Relaxed crystal structures

Eu3AsBr3 (Pm-3m), relaxed in r2SCAN+rVV10:
{"group": "Pm-3m", "cell": {"a": 6.079}, "sites": [["Eu", "3c", 0, 0.5, 0.5], ["As", "1b", 0.5, 0.5, 0.5], ["Br", "3d", 0.5, 0, 0]]}

EuBrCl (Pnma), relaxed in r2SCAN+rVV10:
{"group": "Pnma", "cell": {"a": 7.757, "b": 4.491, "c": 9.028}, "sites": [["Eu", "4c", 0.2673, 0.25, 0.126], ["Cl", "4c", 0.144, 0.25, 0.4339], ["Br", "4c", 0.0277, 0.25, 0.8318]]}

Eu3BrCl5 (P3m1), relaxed in r2SCAN+rVV10:
{"group": "P3m1", "cell": {"a": 4.9, "c": 12.196}, "sites": [["Eu", "1a", 0, 0, 0.993], ["Eu", "1c", "2/3", "1/3", 0.3439], ["Eu", "1b", "1/3", "2/3", 0.6693], ["Br", "1a", 0, 0, 0.2488], ["Cl", "1a", 0, 0, 0.7483], ["Cl", "1c", "2/3", "1/3", 0.5868], ["Cl", "1c", "2/3", "1/3", 0.0774], ["Cl", "1b", "1/3", "2/3", 0.9119], ["Cl", "1b", "1/3", "2/3", 0.4252]]}

Eu3BrCl5 (P3m1), relaxed in r2SCAN:
{"group": "P3m1", "cell": {"a": 4.938, "c": 12.283}, "sites": [["Eu", "1a", 0, 0, 0.993], ["Eu", "1c", "2/3", "1/3", 0.3441], ["Eu", "1b", "1/3", "2/3", 0.6694], ["Br", "1a", 0, 0, 0.2494], ["Cl", "1a", 0, 0, 0.7483], ["Cl", "1c", "2/3", "1/3", 0.5869], ["Cl", "1c", "2/3", "1/3", 0.0771], ["Cl", "1b", "1/3", "2/3", 0.9119], ["Cl", "1b", "1/3", "2/3", 0.4253]]}

Eu3Br5Cl (Imm2), relaxed in r2SCAN+rVV10:
{"group": "Imm2", "cell": {"a": 5.111, "b": 15.334, "c": 7.231}, "sites": [["Eu", "2a", 0, 0, 0.988], ["Eu", "4d", 0, 0.3379, 0.0036], ["Cl", "2b", 0, 0.5, 0.2415], ["Br", "2b", 0, 0.5, 0.7389], ["Br", "4d", 0, 0.1672, 0.25], ["Br", "4d", 0, 0.1656, 0.7511]]}

Eu3HSCl5 (Cm), relaxed in r2SCAN+rVV10:
{"group": "Im", "cell": {"a": 4.896, "b": 14.813, "c": 6.95, "beta": 89.93}, "sites": [["Eu", "2a", 0, 0, 0.012], ["Eu", "4b", 0.0079, 0.3293, 1.0077], ["S", "2a", 0.5393, 0, 0.7318], ["H", "2a", 0.7606, 0, 0.6153], ["Cl", "2a", 0.508, 0, 0.2397], ["Cl", "4b", 0.0114, 0.1653, 0.2612], ["Cl", "4b", 0.0204, 0.1677, 0.7609]]}
